Relaxed surfaces of CoSn (P6/mmm)

Miller indices refer to the conventional cell with roughly a = 5.2 Å, c = 4.2 Å. A slab's termination, or an adsorbate's site, needn't be the most stable one. Unless it was free, the lattice is the bulk crystal's, which may come from another functional.

A (0001) slab with F added as an adsorbate (Co36FSn36, net moment 0.7 μB), relaxed in r2SCAN with the first 36 atoms held:
73
Lattice="7.753 4.6261 0 -7.753 4.6261 0 0 0 29.2984" pbc="T T F"
Sn -5.169 3.104 5.835
Sn 0 3.104 5.835
Sn 5.169 3.104 5.835
Sn -5.169 6.148 5.835
Sn 0 6.148 5.835
Sn 5.169 6.148 5.835
Sn 0 0 7.973
Co -3.877 2.313 8.049
Co -1.292 2.313 8.049
Co 1.292 2.313 8.049
Co 3.877 2.313 8.049
Sn -2.584 4.626 7.973
Sn 2.584 4.626 7.973
Co -1.292 6.939 8.049
Co 1.292 6.939 8.049
Co -5.169 4.626 8.059
Co 0 4.626 8.059
Co 5.169 4.626 8.059
Sn -5.169 3.103 10.181
Sn 0 3.103 10.181
Sn 5.169 3.103 10.181
Sn -5.169 6.149 10.181
Sn 0 6.149 10.181
Sn 5.169 6.149 10.181
Sn 0 0 12.326
Co -3.877 2.313 12.326
Co -1.292 2.313 12.326
Co 1.292 2.313 12.326
Co 3.877 2.313 12.326
Co -5.169 4.626 12.326
Sn -2.584 4.626 12.326
Co 0 4.626 12.326
Sn 2.584 4.626 12.326
Co 5.169 4.626 12.326
Co -1.292 6.939 12.326
Co 1.292 6.939 12.326
Sn -5.169 3.102 14.469
Sn 0 3.102 14.484
Sn 5.169 3.102 14.469
Sn 0 6.143 14.474
Sn -5.175 6.153 14.475
Sn 5.175 6.153 14.475
Sn 0 0.01 16.635
Co -1.291 2.315 16.632
Co 1.291 2.315 16.632
Co -5.163 4.62 16.612
Sn -2.579 4.622 16.641
Co 0 4.633 16.631
Sn 2.579 4.622 16.641
Co 5.163 4.62 16.612
Co -3.877 6.936 16.611
Co -1.291 6.946 16.614
Co 1.291 6.946 16.614
Co 3.877 6.936 16.611
Sn -5.167 3.096 18.762
Sn 0 3.107 18.775
Sn 5.167 3.096 18.762
Sn 0 6.137 18.769
Sn -5.184 6.152 18.758
Sn 5.184 6.152 18.758
Co -5.215 4.615 20.842
Co 5.215 4.615 20.842
Co -3.857 2.339 20.866
Co 3.857 2.339 20.866
Co -1.322 6.892 20.877
Co 1.322 6.892 20.877
Co -1.334 2.278 21.035
Co 1.334 2.278 21.035
Co 0 4.652 21.019
Sn -2.688 4.67 21.2
Sn 2.688 4.67 21.2
Sn 0 9.134 21.204
F 0 3.111 22.39
